Relaxed crystal structures

ScV2O6 (P21/c), relaxed in r2SCAN+U:
{"group": "P2_1/n", "cell": {"a": 5.314, "b": 4.942, "c": 13.839, "beta": 91.09}, "sites": [["Sc", "4e", 0.238, 0.2503, 0.0007], ["V", "4e", 0.3179, 0.8363, 0.1682], ["V", "4e", 0.6823, 0.3224, 0.163], ["O", "4e", 0.4337, 0.5274, 0.0916], ["O", "4e", 0.5794, 1.035, 0.0902], ["O", "4e", 0.0958, 0.919, 0.0809], ["O", "4e", 0.9094, 0.423, 0.0859], ["O", "4e", 0.1317, 0.6637, 0.2617], ["O", "4e", 0.8565, 0.1628, 0.258]]}

ScV2O6 (P21/c), relaxed in r2SCAN+U:
{"group": "P2_1/n", "cell": {"a": 4.95, "b": 13.833, "c": 7.194, "beta": 131.23}, "sites": [["Sc", "4e", 0.4582, 0.4959, 0.2316], ["V", "4e", 0.3773, 0.8314, 0.1936], ["V", "4e", 0.4966, 0.1616, 0.1681], ["O", "4e", 0.6944, 0.582, 0.116], ["O", "4e", 0.3867, 0.0948, 0.8937], ["O", "4e", 0.9307, 0.9073, 0.9481], ["O", "4e", 0.996, 0.4156, 0.0845], ["O", "4e", 0.049, 0.7485, 0.1807], ["O", "4e", 0.7459, 0.2358, 0.1096]]}
